Relaxed crystal structures

Pt4Ge (P-4m2), relaxed in r2SCAN:
{"group": "P-4m2", "cell": {"a": 2.825, "c": 9.957}, "sites": [["Pt", "2g", 0, 0.5, 0.1971], ["Pt", "2g", 0, 0.5, 0.5982], ["Ge", "1a", 0, 0, 0]]}

Pt4Ge (P-421c), relaxed in r2SCAN:
{"group": "P-42_1c", "cell": {"a": 5.312, "c": 5.546}, "sites": [["Ge", "2a", 0, 0, 0], ["Pt", "8e", 0.3892, 0.2257, 0.145]]}

Pt4Ge (P4/mbm), relaxed in r2SCAN:
{"group": "P4/mbm", "cell": {"a": 5.559, "c": 19.751}, "sites": [["Pt", "4g", 0.198, 0.698, 0], ["Pt", "8k", 0.3194, 0.8194, 0.2013], ["Pt", "8k", 0.2466, 0.7466, 0.3969], ["Pt", "4e", 0, 0, 0.1014], ["Pt", "4e", 0, 0, 0.2951], ["Pt", "2b", 0, 0, 0.5], ["Pt", "2c", 0, 0.5, 0.5], ["Ge", "4f", 0, 0.5, 0.0986], ["Ge", "4f", 0, 0.5, 0.3115]]}

Pt4Ge (I4/mmm), relaxed in r2SCAN:
{"group": "I4/mmm", "cell": {"a": 3.933, "c": 20.818}, "sites": [["Pt", "2a", 0, 0, 0], ["Pt", "2b", 0, 0, 0.5], ["Pt", "8g", 0, 0.5, 0.0987], ["Pt", "4d", 0, 0.5, 0.25], ["Ge", "4e", 0, 0, 0.1735]]}

Pt4Ge (I4/mmm), relaxed in r2SCAN:
{"group": "I4/mmm", "cell": {"a": 3.955, "c": 164.56}, "sites": [["Pt", "4c", 0, 0.5, 0], ["Pt", "4e", 0, 0, 0.0119], ["Pt", "4e", 0, 0, 0.4881], ["Pt", "8g", 0, 0.5, 0.0238], ["Pt", "4e", 0, 0, 0.0358], ["Pt", "4e", 0, 0, 0.4642], ["Pt", "8g", 0, 0.5, 0.0477], ["Pt", "4e", 0, 0, 0.0595], ["Pt", "4e", 0, 0, 0.4404], ["Pt", "8g", 0, 0.5, 0.0714], ["Pt", "4e", 0, 0, 0.0834], ["Pt", "4e", 0, 0, 0.4167], ["Pt", "8g", 0, 0.5, 0.0958], ["Pt", "8g", 0, 0.5, 0.1148], ["Pt", "8g", 0, 0.5, 0.1341], ["Pt", "8g", 0, 0.5, 0.1534], ["Pt", "8g", 0, 0.5, 0.1727], ["Pt", "8g", 0, 0.5, 0.192], ["Pt", "8g", 0, 0.5, 0.2114], ["Pt", "8g", 0, 0.5, 0.2307], ["Pt", "4d", 0, 0.5, 0.25], ["Ge", "4e", 0, 0, 0.1052], ["Ge", "4e", 0, 0, 0.3756], ["Ge", "4e", 0, 0, 0.1437], ["Ge", "4e", 0, 0, 0.337], ["Ge", "4e", 0, 0, 0.1824], ["Ge", "4e", 0, 0, 0.2983], ["Ge", "4e", 0, 0, 0.221], ["Ge", "4e", 0, 0, 0.2597]]}

Pt4Ge (P4/nbm), relaxed in r2SCAN:
{"group": "P4/nbm", "origin": 1, "cell": {"a": 5.763, "c": 4.805}, "sites": [["Ge", "2a", 0, 0, 0], ["Pt", "8m", 0.1641, 0.6641, 0.2641]]}

Pt4Ge (Cmcm), relaxed in r2SCAN:
{"group": "Cmcm", "cell": {"a": 2.82, "b": 11.016, "c": 10.077}, "sites": [["Pt", "4a", 0, 0, 0], ["Pt", "8f", 0, 0.3003, 0.1047], ["Pt", "4c", 0, 0.623, 0.25], ["Ge", "4c", 0, 0.9379, 0.25]]}

Pt4Ge (P-1), relaxed in r2SCAN:
{"group": "P-1", "cell": {"a": 4.672, "b": 4.724, "c": 7.56, "alpha": 80.03, "beta": 76.35, "gamma": 72.43}, "sites": [["Pt", "2i", 0.0169, 0.2663, 0.3848], ["Pt", "2i", 0.1871, 0.1853, 0.9984], ["Pt", "2i", 0.4349, 0.6539, 0.8262], ["Pt", "2i", 0.4566, 0.2184, 0.6077], ["Ge", "2i", 0.1097, 0.7735, 0.2469]]}

Pt4Ge (P4/mmm), relaxed in r2SCAN:
{"group": "P4/mmm", "cell": {"a": 3.946, "c": 25.376}, "sites": [["Ge", "1a", 0, 0, 0], ["Pt", "4i", 0, 0.5, 0.0628], ["Ge", "2h", 0.5, 0.5, 0.1257], ["Pt", "4i", 0, 0.5, 0.1885], ["Ge", "2h", 0.5, 0.5, 0.2729], ["Pt", "2g", 0, 0, 0.2665], ["Pt", "4i", 0, 0.5, 0.3435], ["Pt", "2g", 0, 0, 0.4211], ["Pt", "2h", 0.5, 0.5, 0.4244], ["Pt", "2e", 0, 0.5, 0.5]]}

Pt4Ge (I4/mmm), relaxed in PBEsol:
{"group": "I4/mmm", "cell": {"a": 3.916, "c": 20.713}, "sites": [["Pt", "2a", 0, 0, 0], ["Pt", "2b", 0, 0, 0.5], ["Pt", "8g", 0, 0.5, 0.0979], ["Pt", "4d", 0, 0.5, 0.25], ["Ge", "4e", 0, 0, 0.1733]]}

Pt4Ge (P4/mbm), relaxed in PBEsol:
{"group": "P4/mbm", "cell": {"a": 5.516, "c": 19.731}, "sites": [["Pt", "4g", 0.2028, 0.7028, 0], ["Pt", "8k", 0.3164, 0.8164, 0.201], ["Pt", "8k", 0.2468, 0.7468, 0.3973], ["Pt", "4e", 0, 0, 0.1014], ["Pt", "4e", 0, 0, 0.2954], ["Pt", "2b", 0, 0, 0.5], ["Pt", "2c", 0, 0.5, 0.5], ["Ge", "4f", 0, 0.5, 0.0983], ["Ge", "4f", 0, 0.5, 0.3107]]}

Pt4Ge (I41/amd), relaxed in r2SCAN:
{"group": "I4_1/amd", "origin": 1, "cell": {"a": 3.922, "c": 20.932}, "sites": [["Ge", "4a", 0, 0, 0], ["Pt", "8e", 0, 0, 0.1745], ["Pt", "8e", 0, 0, 0.3243]]}

Pt4Ge (P4/nmm), relaxed in r2SCAN:
{"group": "P4/nmm", "origin": 2, "cell": {"a": 3.951, "c": 41.213}, "sites": [["Pt", "2a", 0.75, 0.25, 0], ["Pt", "2b", 0.75, 0.25, 0.5], ["Pt", "2c", 0.25, 0.25, 0.0474], ["Pt", "2c", 0.25, 0.25, 0.143], ["Pt", "2c", 0.25, 0.25, 0.8575], ["Pt", "2c", 0.25, 0.25, 0.9524], ["Pt", "4f", 0.75, 0.25, 0.095], ["Pt", "4f", 0.75, 0.25, 0.1924], ["Pt", "4f", 0.75, 0.25, 0.2686], ["Pt", "4f", 0.75, 0.25, 0.3456], ["Pt", "4f", 0.75, 0.25, 0.4228], ["Ge", "2c", 0.25, 0.25, 0.2301], ["Ge", "2c", 0.25, 0.25, 0.3842], ["Ge", "2c", 0.25, 0.25, 0.5386], ["Ge", "2c", 0.25, 0.25, 0.6931]]}
